Relaxed structures: Fm-3m CaS(100) on C2/c Ba2ZnO3(001)

4 cells of CaS(100) on 2 of Ba2ZnO3(001), with [001] along [100]; the film is strained by +2.1% and −0.4% in the plane and −0.1% along its normal. The learned potential PET-MAD placed the film on the substrate, for up to three pairs of terminations. DFT then relaxed up to 6 Å on each side of the interface, with the rest of the substrate held and the rest of the film rigid, and the same atoms of each slab alone.

The interface (24 Ba, 28 Ca, 36 O, 28 S and 12 Zn atoms), relaxed in r2SCAN+rVV10:
128
Lattice="5.8028 0 0 0 11.3282 0 0 0 50.4" pbc="T T F"
O 0.705 4.355 6.702
O 3.606 10.02 6.702
Ba 3.178 4.28 7.018
Ba 0.277 9.944 7.018
O 2.915 1.947 7.866
O 0.014 7.611 7.866
Zn 3.253 0.021 8.035
Zn 0.351 5.685 8.035
Ba 0.329 2.322 8.077
Ba 3.23 7.986 8.077
O 4.865 4.572 9.195
O 2.006 5.615 9.161
O 1.963 10.236 9.195
O 4.907 11.279 9.161
Zn 3.605 5.649 10.28
Zn 0.703 11.313 10.28
Ba 3.586 2.306 10.465
Ba 0.684 7.97 10.465
O 0.955 1.919 10.677
O 3.857 7.583 10.677
Ba 0.692 4.479 11.387
Ba 3.593 10.143 11.387
O 3.439 4.546 11.922
O 0.537 10.21 11.922
O 3.748 1.118 12.784
O 0.846 6.782 12.784
Ba 0.7 1.177 13.296
Ba 3.602 6.841 13.296
O 0.402 3.725 14.019
O 3.303 9.389 14.019
Ba 3.605 3.339 14.266
Ba 0.704 9.003 14.266
Zn 0.693 5.641 14.399
Zn 3.594 11.305 14.399
O 2.332 1.077 15.486
O 2.332 5.631 15.486
O 5.234 6.741 15.486
O 5.234 11.295 15.486
Zn 3.972 5.641 16.573
Zn 1.07 11.305 16.573
Ba 1.06 3.339 16.706
Ba 3.961 9.003 16.706
O 4.263 3.725 16.953
O 1.361 9.389 16.953
Ba 3.964 1.177 17.676
Ba 1.063 6.841 17.676
O 0.917 1.118 18.189
O 3.818 6.782 18.189
O 1.226 4.546 19.05
O 4.127 10.21 19.05
Ba 3.882 4.472 19.585
Ba 1.139 10.141 19.575
O 0.802 7.619 20.25
O 3.738 1.907 20.369
Ba 0.935 2.299 20.507
Ba 4.048 7.96 20.499
Zn 0.986 5.699 20.669
Zn 4.03 11.313 20.69
O 5.464 4.615 21.717
O 2.757 10.208 21.706
O 2.59 5.8 21.791
O 5.654 11.166 21.843
Zn 1.545 0.045 22.913
O 1.556 2.003 23.015
Zn 4.189 5.7 22.952
Ba 1.581 8.013 22.966
Ba 4.081 2.258 23.061
O 4.872 7.507 23.186
Ba 1.163 4.377 23.795
Ba 4.508 9.91 23.813
O 3.67 4.405 24.293
O 1.976 10.192 24.38
Ca 3.196 4.508 26.546
S 2.719 7.347 26.472
S 2.933 1.695 26.57
Ca 2.447 10.203 26.573
S 0.175 4.495 26.762
Ca 5.637 7.334 26.771
S 5.455 10.178 26.784
Ca 0.005 1.666 26.866
Ca 2.859 1.685 29.48
S 5.757 1.679 29.549
S 2.906 4.521 29.493
Ca 5.801 4.516 29.543
Ca 2.787 7.347 29.453
S 5.692 7.34 29.504
S 2.733 10.176 29.507
Ca 5.642 10.166 29.55
S 2.822 1.681 32.339
Ca 5.723 1.681 32.339
Ca 2.822 4.513 32.339
S 5.723 4.513 32.339
S 2.822 7.345 32.339
Ca 5.723 7.345 32.339
Ca 2.822 10.177 32.339
S 5.723 10.177 32.339
Ca 2.822 1.681 35.18
S 5.723 1.681 35.18
S 2.822 4.513 35.18
Ca 5.723 4.513 35.18
Ca 2.822 7.345 35.18
S 5.723 7.345 35.18
S 2.822 10.177 35.18
Ca 5.723 10.177 35.18
S 2.822 1.681 38.02
Ca 5.723 1.681 38.02
Ca 2.822 4.513 38.02
S 5.723 4.513 38.02
S 2.822 7.345 38.02
Ca 5.723 7.345 38.02
Ca 2.822 10.177 38.02
S 5.723 10.177 38.02
S 5.724 1.682 40.836
S 2.823 4.514 40.836
S 5.724 7.346 40.836
S 2.823 10.178 40.836
Ca 2.827 1.681 40.87
Ca 5.728 4.513 40.87
Ca 2.827 7.345 40.87
Ca 5.728 10.177 40.87
Ca 5.728 1.68 43.619
Ca 2.827 4.512 43.619
Ca 5.728 7.344 43.619
Ca 2.827 10.176 43.619
S 2.826 1.681 43.702
S 5.728 4.513 43.702
S 2.826 7.346 43.702
S 5.728 10.178 43.702

The strained slab of Fm-3m CaS(100) alone (28 Ca and 28 S atoms), relaxed in r2SCAN+rVV10:
56
Lattice="5.8028 0 0 0 11.3282 0 0 0 30.24" pbc="T T F"
S 2.821 1.679 6.596
S 5.723 4.511 6.596
S 2.821 7.343 6.596
S 5.723 10.175 6.596
Ca 5.723 1.678 6.69
Ca 2.822 4.51 6.69
Ca 5.723 7.342 6.69
Ca 2.822 10.174 6.69
Ca 2.821 1.679 9.437
Ca 5.722 4.511 9.437
Ca 2.821 7.343 9.437
Ca 5.722 10.175 9.437
S 5.722 1.679 9.459
S 2.821 4.511 9.459
S 5.722 7.343 9.459
S 2.821 10.175 9.459
S 2.82 1.679 12.279
Ca 5.721 1.679 12.279
Ca 2.82 4.511 12.279
S 5.721 4.511 12.279
S 2.82 7.343 12.279
Ca 5.721 7.343 12.279
Ca 2.82 10.175 12.279
S 5.721 10.175 12.279
Ca 2.82 1.679 15.12
S 5.721 1.679 15.12
S 2.82 4.511 15.12
Ca 5.721 4.511 15.12
Ca 2.82 7.343 15.12
S 5.721 7.343 15.12
S 2.82 10.175 15.12
Ca 5.721 10.175 15.12
S 2.82 1.679 17.961
Ca 5.721 1.679 17.961
Ca 2.82 4.511 17.961
S 5.721 4.511 17.961
S 2.82 7.343 17.961
Ca 5.721 7.343 17.961
Ca 2.82 10.175 17.961
S 5.721 10.175 17.961
Ca 2.825 1.679 20.811
S 5.723 1.68 20.776
S 2.821 4.512 20.776
Ca 5.726 4.511 20.811
Ca 2.825 7.343 20.811
S 5.723 7.344 20.776
S 2.821 10.176 20.776
Ca 5.726 10.175 20.811
S 2.824 1.68 23.642
Ca 5.726 1.678 23.559
Ca 2.825 4.51 23.559
S 5.726 4.512 23.642
S 2.824 7.344 23.642
Ca 5.726 7.342 23.559
Ca 2.825 10.174 23.559
S 5.726 10.176 23.642
